Relaxed structures from a DFT study of Cu on Si's site in Si2N2O (Cmc21)

They can include metastable forms, forms that only their symmetry keeps from distorting, and reference structures, such as a clean host or a free molecule. Many lattices were held, and may come from another functional. Learned potentials proposed many of the starting structures, and made any amorphous part.

A supercell with the defect (1 Cu, 64 N, 32 O and 63 Si atoms, charge -1, net moment 2 μB), relaxed in HSE06:
160
Lattice="4.4423 8.2515 -9.7118 -4.4423 -8.2515 -9.7118 -13.327 -2.7505 0" pbc="T T T"
N -1.952 -0.68 -18.669
Si -11.753 -3.573 -16.997
Si -10.446 -0.822 -16.999
Si -7.302 -0.824 -16.998
Si -1.577 -0.823 -16.997
O -13.328 -3.891 -16.762
O -8.876 -1.154 -16.755
N -11.382 -2.058 -16.252
N -6.388 -2.074 -16.238
N -2.491 -2.074 -16.243
N -6.915 0.671 -16.229
N -1.952 0.679 -16.242
Si -10.472 -4.682 -14.57
Si -7.323 -4.668 -14.559
Si -11.76 -1.917 -14.579
Si -6.017 -1.927 -14.564
Si -2.866 -1.925 -14.572
Si -10.441 0.827 -14.565
Si -7.296 0.824 -14.566
Si -1.579 0.832 -14.573
O -8.897 -4.346 -14.337
O -4.441 -1.618 -14.33
O -8.87 1.139 -14.313
O -0.007 1.165 -14.34
N -10.804 -6.221 -13.865
N -11.408 -3.43 -13.847
N -6.404 -3.427 -13.8
N -2.486 -3.429 -13.812
N -10.831 -0.68 -13.818
N -6.923 -0.68 -13.803
N -1.96 -0.674 -13.816
N -6.389 2.075 -13.808
N -2.501 2.072 -13.812
Si -10.473 -6.341 -12.17
Si -11.764 -3.584 -12.159
Si -7.329 -6.314 -12.115
Si -6.025 -3.582 -12.126
Si -2.87 -3.578 -12.141
Si -10.458 -0.838 -12.141
Si -7.303 -0.833 -12.133
Si -1.587 -0.819 -12.144
Si -6.025 1.927 -12.139
Si -2.878 1.925 -12.142
Si -1.568 4.667 -12.143
Si 1.584 4.672 -12.142
O -8.894 -6.673 -11.914
O -13.347 -3.856 -11.912
O -4.445 -3.904 -11.913
O -8.878 -1.15 -11.909
O -4.452 1.62 -11.897
O 0.009 4.353 -11.909
N -10.873 -4.847 -11.525
N -15.282 -7.574 -11.382
N -11.387 -7.592 -11.404
N -6.955 -4.807 -11.351
N -11.383 -2.07 -11.397
N -6.366 -2.065 -11.376
N -2.485 -2.076 -11.382
N -10.82 0.681 -11.389
N -6.934 0.678 -11.382
N -1.982 0.676 -11.379
N -6.403 3.43 -11.38
N -2.488 3.426 -11.382
N 1.949 6.183 -11.384
Cu -10.312 -4.636 -9.753
Si -16.189 -10.173 -9.71
Si -14.901 -7.416 -9.713
Si -11.751 -7.427 -9.728
Si -6.012 -7.421 -9.707
Si -11.774 -1.925 -9.72
Si -5.947 -1.912 -9.71
Si -2.833 -1.9 -9.707
Si -10.454 0.82 -9.713
Si -7.305 0.814 -9.709
Si -1.567 0.846 -9.716
Si -6.019 3.575 -9.712
Si -2.871 3.574 -9.711
Si -1.579 6.322 -9.716
Si 1.573 6.327 -9.712
Si -7.25 -4.623 -9.644
O -13.329 -7.105 -9.489
O -4.434 -7.115 -9.471
O -4.39 -1.497 -9.49
O -8.877 1.137 -9.469
O -0.014 1.255 -9.53
O -4.445 3.901 -9.483
O -0.003 6.636 -9.474
O -8.675 -4.135 -9.133
N -11.398 -8.952 -8.966
N -15.273 -8.925 -8.956
N -6.17 -3.444 -8.968
N -2.495 -3.419 -8.95
N -10.837 -0.677 -8.961
N -6.92 -0.697 -8.963
N -6.387 2.065 -8.959
N -2.514 2.067 -8.951
N -6.931 4.822 -8.956
N -1.947 4.813 -8.955
N 1.956 4.822 -8.959
N -10.789 -6.278 -8.949
N -6.906 -6.178 -8.947
N -11.506 -3.391 -8.933
N -1.889 -0.671 -8.948
Si -10.444 -6.322 -7.293
Si -7.307 -6.313 -7.286
Si -11.76 -3.576 -7.286
Si -5.952 -3.58 -7.275
Si -2.839 -3.567 -7.27
Si -10.459 -0.842 -7.293
Si -7.309 -0.847 -7.297
Si -1.551 -0.811 -7.265
Si -6.023 1.92 -7.284
Si -2.877 1.927 -7.278
Si -1.574 4.671 -7.282
Si 1.579 4.667 -7.288
O -8.87 -6.629 -7
O -4.393 -3.9 -6.953
O -8.882 -1.15 -7.05
O -4.449 1.606 -7.036
O 0.002 4.353 -7.048
O -13.329 -3.883 -6.943
N -15.236 -7.561 -6.53
N -10.846 -4.826 -6.526
N -6.891 -4.818 -6.526
N -11.373 -2.068 -6.51
N -6.374 -2.075 -6.533
N -2.486 -2.054 -6.525
N -10.831 0.675 -6.532
N -6.945 0.666 -6.55
N -1.955 0.694 -6.516
N -6.396 3.43 -6.537
N -2.497 3.434 -6.521
Si -10.459 -4.672 -4.866
Si -7.306 -4.673 -4.867
Si -11.755 -1.923 -4.852
Si -6.013 -1.932 -4.86
Si -2.864 -1.919 -4.854
Si -10.457 0.823 -4.861
Si -7.31 0.809 -4.878
Si -1.58 0.841 -4.842
O -8.881 -4.352 -4.633
O -4.44 -1.611 -4.611
O -8.882 1.135 -4.626
O -0.003 1.148 -4.6
N -11.373 -3.429 -4.094
N -6.387 -3.436 -4.1
N -2.478 -3.426 -4.101
N -10.841 -0.675 -4.094
N -6.947 -0.699 -4.114
N -1.958 -0.669 -4.093
N -2.495 2.085 -4.08
Si -11.757 -3.576 -2.428
Si -10.461 -0.827 -2.427
Si -7.316 -0.839 -2.439
Si -1.58 -0.816 -2.423
O -13.332 -3.889 -2.19
O -8.89 -1.164 -2.197
N -11.379 -2.07 -1.669
N -6.393 -2.082 -1.677
N -1.95 0.688 -1.665
